Relaxed structures: W3VMn8

Biaxial strain was applied to W3VMn8 in the (0001) plane. Positive strain is tensile. The atoms and the rest of the lattice relaxed, so that the only stress is the imposed one.

W3VMn8 (P3m1), -1.2% biaxial strain in the (0001) plane, relaxed in r2SCAN (VASP):
{"group": "P3m1", "cell": {"a": 4.61, "c": 7.726}, "sites": [["Mn", "1c", "2/3", "1/3", 0.4282], ["Mn", "1c", "2/3", "1/3", 0.9276], ["Mn", "3d", 0.0119, 0.506, 0.1777], ["Mn", "3d", 0.3237, 0.1619, 0.6812], ["V", "1b", "1/3", "2/3", 0.8657], ["W", "1a", 0, 0, 0.364], ["W", "1a", 0, 0, 0.9908], ["W", "1b", "1/3", "2/3", 0.4976]]}

W3VMn8 (P3m1), -1.2% biaxial strain in the (0001) plane, relaxed in PBEsol (VASP):
{"group": "P3m1", "cell": {"a": 4.586, "c": 7.708}, "sites": [["Mn", "1c", "2/3", "1/3", 0.4284], ["Mn", "1c", "2/3", "1/3", 0.928], ["Mn", "3d", 0.0113, 0.5056, 0.1776], ["Mn", "3d", 0.3241, 0.162, 0.6813], ["V", "1b", "1/3", "2/3", 0.8647], ["W", "1a", 0, 0, 0.364], ["W", "1a", 0, 0, 0.9911], ["W", "1b", "1/3", "2/3", 0.4974]]}

W3VMn8 (P3m1), +1.2% biaxial strain in the (0001) plane, relaxed in r2SCAN (VASP):
{"group": "P3m1", "cell": {"a": 4.722, "c": 7.561}, "sites": [["Mn", "1c", "2/3", "1/3", 0.4271], ["Mn", "1c", "2/3", "1/3", 0.9272], ["Mn", "3d", 0.0143, 0.5071, 0.1775], ["Mn", "3d", 0.3222, 0.1611, 0.6808], ["V", "1b", "1/3", "2/3", 0.8676], ["W", "1a", 0, 0, 0.3663], ["W", "1a", 0, 0, 0.9909], ["W", "1b", "1/3", "2/3", 0.4961]]}

W3VMn8 (P3m1), +1.2% biaxial strain in the (0001) plane, relaxed in PBEsol (VASP):
{"group": "P3m1", "cell": {"a": 4.698, "c": 7.548}, "sites": [["Mn", "1c", "2/3", "1/3", 0.4276], ["Mn", "1c", "2/3", "1/3", 0.9277], ["Mn", "3d", 0.0134, 0.5067, 0.1775], ["Mn", "3d", 0.3227, 0.1614, 0.6809], ["V", "1b", "1/3", "2/3", 0.8666], ["W", "1a", 0, 0, 0.3656], ["W", "1a", 0, 0, 0.9912], ["W", "1b", "1/3", "2/3", 0.4965]]}

W3VMn8 (P3m1), +2.4% biaxial strain in the (0001) plane, relaxed in r2SCAN (VASP):
{"group": "P3m1", "cell": {"a": 4.778, "c": 7.485}, "sites": [["Mn", "1c", "2/3", "1/3", 0.427], ["Mn", "1c", "2/3", "1/3", 0.9273], ["Mn", "3d", 0.0153, 0.5077, 0.1775], ["Mn", "3d", 0.3215, 0.1607, 0.6807], ["V", "1b", "1/3", "2/3", 0.8676], ["W", "1a", 0, 0, 0.3667], ["W", "1a", 0, 0, 0.9914], ["W", "1b", "1/3", "2/3", 0.4958]]}

W3VMn8 (P3m1), +2.4% biaxial strain in the (0001) plane, relaxed in PBEsol (VASP):
{"group": "P3m1", "cell": {"a": 4.753, "c": 7.473}, "sites": [["Mn", "1c", "2/3", "1/3", 0.4274], ["Mn", "1c", "2/3", "1/3", 0.9277], ["Mn", "3d", 0.0143, 0.5072, 0.1774], ["Mn", "3d", 0.322, 0.161, 0.6807], ["V", "1b", "1/3", "2/3", 0.8668], ["W", "1a", 0, 0, 0.3659], ["W", "1a", 0, 0, 0.9917], ["W", "1b", "1/3", "2/3", 0.4964]]}

W3VMn8 (P3m1), +2.4% biaxial strain in the (0001) plane, other dimensions held, relaxed in r2SCAN (VASP):
{"group": "P3m1", "cell": {"a": 4.778, "c": 7.64}, "sites": [["Mn", "1c", "2/3", "1/3", 0.4272], ["Mn", "1c", "2/3", "1/3", 0.9272], ["Mn", "3d", 0.015, 0.5075, 0.1778], ["Mn", "3d", 0.3214, 0.1607, 0.6806], ["V", "1b", "1/3", "2/3", 0.8675], ["W", "1a", 0, 0, 0.3663], ["W", "1a", 0, 0, 0.9913], ["W", "1b", "1/3", "2/3", 0.4957]]}

W3VMn8 (P3m1), +2.4% biaxial strain in the (0001) plane, other dimensions held, relaxed in PBEsol (VASP):
{"group": "P3m1", "cell": {"a": 4.753, "c": 7.626}, "sites": [["Mn", "1c", "2/3", "1/3", 0.4276], ["Mn", "1c", "2/3", "1/3", 0.9277], ["Mn", "3d", 0.0139, 0.507, 0.1778], ["Mn", "3d", 0.3221, 0.161, 0.6806], ["V", "1b", "1/3", "2/3", 0.8664], ["W", "1a", 0, 0, 0.3655], ["W", "1a", 0, 0, 0.9917], ["W", "1b", "1/3", "2/3", 0.4964]]}
